Relaxed structures from a DFT study of the reaction H* + H* → H2(g) (recombinative desorption) with one atom from each of two neighbouring top atoms that aren't dimerised (GeH-H and GeH-H) on H-covered Ge(001)-2×1, strained by −3.0% in its plane

They can include metastable forms and reference structures, such as a clean host or a free molecule. Learned potentials proposed many of the starting structures, and made any amorphous part.

A slab (Ge112H50), relaxed in r2SCAN+rVV10 with the first 64 atoms held:
162
Lattice="15.5209 0 0 0 15.5209 0 0 0 30" pbc="T T F"
H 1.94 0.792 6
H 5.82 0.792 6
H 9.701 0.792 6
H 13.581 0.792 6
H 1.94 3.088 6
H 5.82 3.088 6
H 9.701 3.088 6
H 13.581 3.088 6
H 1.94 4.672 6
H 5.82 4.672 6
H 9.701 4.672 6
H 13.581 4.672 6
H 1.94 6.968 6
H 5.82 6.968 6
H 9.701 6.968 6
H 13.581 6.968 6
H 1.94 8.552 6
H 5.82 8.552 6
H 9.701 8.552 6
H 13.581 8.552 6
H 1.94 10.849 6
H 5.82 10.849 6
H 9.701 10.849 6
H 13.581 10.849 6
H 1.94 12.433 6
H 5.82 12.433 6
H 9.701 12.433 6
H 13.581 12.433 6
H 1.94 14.729 6
H 5.82 14.729 6
H 9.701 14.729 6
H 13.581 14.729 6
Ge 1.94 1.94 7.026
Ge 5.82 1.94 7.026
Ge 9.701 1.94 7.026
Ge 13.581 1.94 7.026
Ge 1.94 5.82 7.026
Ge 5.82 5.82 7.026
Ge 9.701 5.82 7.026
Ge 13.581 5.82 7.026
Ge 1.94 9.701 7.026
Ge 5.82 9.701 7.026
Ge 9.701 9.701 7.026
Ge 13.581 9.701 7.026
Ge 1.94 13.581 7.026
Ge 5.82 13.581 7.026
Ge 9.701 13.581 7.026
Ge 13.581 13.581 7.026
Ge 0 1.94 8.47
Ge 3.88 1.94 8.47
Ge 7.76 1.94 8.47
Ge 11.641 1.94 8.47
Ge 0 5.82 8.47
Ge 3.88 5.82 8.47
Ge 7.76 5.82 8.47
Ge 11.641 5.82 8.47
Ge 0 9.701 8.47
Ge 3.88 9.701 8.47
Ge 7.76 9.701 8.47
Ge 11.641 9.701 8.47
Ge 0 13.581 8.47
Ge 3.88 13.581 8.47
Ge 7.76 13.581 8.47
Ge 11.641 13.581 8.47
Ge 3.91 0 9.909
Ge 7.729 0 9.908
Ge 11.672 0 9.908
Ge 15.491 0 9.909
Ge 3.902 3.876 9.9
Ge 7.747 3.885 9.918
Ge 11.653 3.884 9.918
Ge 15.499 3.876 9.9
Ge 3.909 7.76 9.908
Ge 7.721 7.761 9.908
Ge 11.68 7.76 9.908
Ge 15.492 7.761 9.908
Ge 3.902 11.645 9.9
Ge 7.747 11.637 9.918
Ge 11.654 11.636 9.918
Ge 15.499 11.645 9.9
Ge 1.94 0 11.277
Ge 9.7 0 11.274
Ge 1.94 3.879 11.277
Ge 9.7 3.92 11.331
Ge 1.94 7.76 11.276
Ge 9.7 7.761 11.261
Ge 1.94 11.642 11.277
Ge 9.701 11.601 11.331
Ge 5.821 0 11.428
Ge 13.58 0 11.428
Ge 5.813 3.863 11.399
Ge 13.588 3.863 11.399
Ge 5.815 7.761 11.429
Ge 13.586 7.76 11.429
Ge 5.813 11.658 11.399
Ge 13.588 11.657 11.399
Ge 1.94 1.94 12.679
Ge 9.7 1.941 12.682
Ge 1.939 5.819 12.677
Ge 9.7 5.891 12.744
Ge 9.7 9.63 12.744
Ge 1.94 9.701 12.677
Ge 1.94 13.581 12.679
Ge 9.7 13.58 12.682
Ge 5.82 1.942 12.908
Ge 13.581 1.941 12.908
Ge 5.81 5.788 12.876
Ge 13.591 5.788 12.876
Ge 5.81 9.733 12.876
Ge 13.591 9.732 12.876
Ge 5.82 13.58 12.908
Ge 13.581 13.579 12.908
Ge 0.095 1.941 14.246
Ge 3.784 1.941 14.246
Ge 7.857 1.942 14.249
Ge 11.544 1.941 14.249
Ge 0.09 5.816 14.236
Ge 3.79 5.816 14.236
Ge 0.09 9.704 14.236
Ge 3.79 9.705 14.236
Ge 0.095 13.58 14.246
Ge 3.785 13.579 14.247
Ge 7.857 13.58 14.249
Ge 11.544 13.579 14.249
Ge 7.809 5.818 14.253
Ge 11.592 5.817 14.252
Ge 7.808 9.704 14.252
Ge 11.591 9.704 14.253
Ge 0.699 3.883 15.55
Ge 3.18 3.883 15.549
Ge 0.701 7.76 15.532
Ge 3.179 7.76 15.533
Ge 0.7 11.637 15.549
Ge 3.18 11.637 15.55
Ge 0.699 0 15.551
Ge 3.181 0 15.551
Ge 8.46 0 15.557
Ge 10.941 0 15.557
Ge 8.46 3.885 15.556
Ge 10.942 3.885 15.554
Ge 8.459 11.637 15.555
Ge 10.941 11.636 15.555
Ge 7.598 7.761 15.658
Ge 11.803 7.76 15.658
H 6.184 7.761 16.256
H 13.217 7.76 16.255
H 8.587 7.762 16.825
H 10.814 7.758 16.825
H 0.12 -0.001 16.974
H 3.759 0.001 16.974
H 7.88 0 16.979
H 11.521 0 16.979
H 0.118 3.884 16.972
H 3.761 3.885 16.972
H 7.885 3.879 16.98
H 11.518 3.879 16.979
H 0.141 7.76 16.962
H 3.739 7.761 16.963
H 0.118 11.635 16.971
H 3.761 11.637 16.972
H 7.883 11.642 16.979
H 11.516 11.642 16.98

A slab (Ge112H48), relaxed in r2SCAN+rVV10 with the first 64 atoms held:
160
Lattice="15.5209 0 0 0 15.5209 0 0 0 30" pbc="T T F"
H 1.94 0.792 6
H 5.82 0.792 6
H 9.701 0.792 6
H 13.581 0.792 6
H 1.94 3.088 6
H 5.82 3.088 6
H 9.701 3.088 6
H 13.581 3.088 6
H 1.94 4.672 6
H 5.82 4.672 6
H 9.701 4.672 6
H 13.581 4.672 6
H 1.94 6.968 6
H 5.82 6.968 6
H 9.701 6.968 6
H 13.581 6.968 6
H 1.94 8.552 6
H 5.82 8.552 6
H 9.701 8.552 6
H 13.581 8.552 6
H 1.94 10.849 6
H 5.82 10.849 6
H 9.701 10.849 6
H 13.581 10.849 6
H 1.94 12.433 6
H 5.82 12.433 6
H 9.701 12.433 6
H 13.581 12.433 6
H 1.94 14.729 6
H 5.82 14.729 6
H 9.701 14.729 6
H 13.581 14.729 6
Ge 1.94 1.94 7.026
Ge 5.82 1.94 7.026
Ge 9.701 1.94 7.026
Ge 13.581 1.94 7.026
Ge 1.94 5.82 7.026
Ge 5.82 5.82 7.026
Ge 9.701 5.82 7.026
Ge 13.581 5.82 7.026
Ge 1.94 9.701 7.026
Ge 5.82 9.701 7.026
Ge 9.701 9.701 7.026
Ge 13.581 9.701 7.026
Ge 1.94 13.581 7.026
Ge 5.82 13.581 7.026
Ge 9.701 13.581 7.026
Ge 13.581 13.581 7.026
Ge 0 1.94 8.47
Ge 3.88 1.94 8.47
Ge 7.76 1.94 8.47
Ge 11.641 1.94 8.47
Ge 0 5.82 8.47
Ge 3.88 5.82 8.47
Ge 7.76 5.82 8.47
Ge 11.641 5.82 8.47
Ge 0 9.701 8.47
Ge 3.88 9.701 8.47
Ge 7.76 9.701 8.47
Ge 11.641 9.701 8.47
Ge 0 13.581 8.47
Ge 3.88 13.581 8.47
Ge 7.76 13.581 8.47
Ge 11.641 13.581 8.47
Ge 3.908 0 9.908
Ge 7.731 0 9.909
Ge 11.67 0 9.908
Ge 15.492 0 9.908
Ge 3.91 3.881 9.908
Ge 7.732 3.88 9.908
Ge 11.669 3.881 9.908
Ge 15.493 3.88 9.908
Ge 3.908 7.76 9.909
Ge 7.732 7.76 9.909
Ge 11.67 7.761 9.908
Ge 15.493 7.762 9.909
Ge 3.91 11.64 9.908
Ge 7.733 11.64 9.909
Ge 11.669 11.641 9.908
Ge 15.493 11.641 9.909
Ge 1.94 0 11.278
Ge 9.701 -0.001 11.278
Ge 1.941 3.881 11.279
Ge 9.701 3.88 11.279
Ge 1.941 7.76 11.277
Ge 9.701 7.76 11.278
Ge 1.94 11.642 11.278
Ge 9.701 11.639 11.279
Ge 5.82 0.001 11.425
Ge 13.581 0 11.423
Ge 5.821 3.88 11.424
Ge 13.581 3.879 11.423
Ge 5.821 7.759 11.424
Ge 13.581 7.761 11.424
Ge 5.82 11.641 11.424
Ge 13.581 11.642 11.424
Ge 1.939 1.94 12.679
Ge 9.699 1.94 12.679
Ge 1.942 5.821 12.68
Ge 9.701 5.822 12.679
Ge 1.939 9.701 12.678
Ge 9.7 9.698 12.68
Ge 1.94 13.581 12.681
Ge 9.703 13.58 12.679
Ge 5.819 1.941 12.909
Ge 13.58 1.939 12.906
Ge 5.821 5.819 12.909
Ge 13.582 5.82 12.906
Ge 5.819 9.7 12.907
Ge 13.581 9.701 12.907
Ge 5.821 13.581 12.908
Ge 13.581 13.582 12.909
Ge 0.092 1.941 14.245
Ge 3.784 1.941 14.246
Ge 7.855 1.939 14.247
Ge 11.544 1.941 14.244
Ge 0.095 5.821 14.244
Ge 3.786 5.82 14.248
Ge 7.856 5.82 14.247
Ge 11.548 5.82 14.245
Ge 0.094 9.701 14.246
Ge 3.785 9.7 14.244
Ge 7.854 9.699 14.246
Ge 11.545 9.7 14.246
Ge 0.096 13.58 14.248
Ge 3.785 13.581 14.246
Ge 7.856 13.58 14.244
Ge 11.546 13.581 14.247
Ge 0.698 3.881 15.55
Ge 10.944 3.881 15.55
Ge 3.181 11.64 15.549
Ge 8.46 11.641 15.55
Ge 0.698 0.002 15.553
Ge 3.181 0.001 15.553
Ge 10.941 0.002 15.552
Ge 3.179 3.88 15.554
Ge 8.463 3.879 15.551
Ge 0.699 7.761 15.553
Ge 3.181 7.761 15.552
Ge 8.46 7.759 15.552
Ge 10.941 7.759 15.552
Ge 0.701 11.64 15.553
Ge 10.94 11.64 15.55
Ge 8.461 15.518 15.551
H 0.121 0.003 16.977
H 3.76 0.003 16.975
H 11.519 0.004 16.975
H 0.116 3.88 16.971
H 3.759 3.879 16.977
H 7.887 3.878 16.976
H 11.526 3.881 16.972
H 0.125 7.76 16.977
H 3.76 7.764 16.974
H 7.878 7.756 16.975
H 11.525 7.762 16.973
H 0.123 11.636 16.976
H 3.764 11.637 16.971
H 7.884 11.641 16.974
H 11.518 11.644 16.974
H 7.884 15.513 16.975
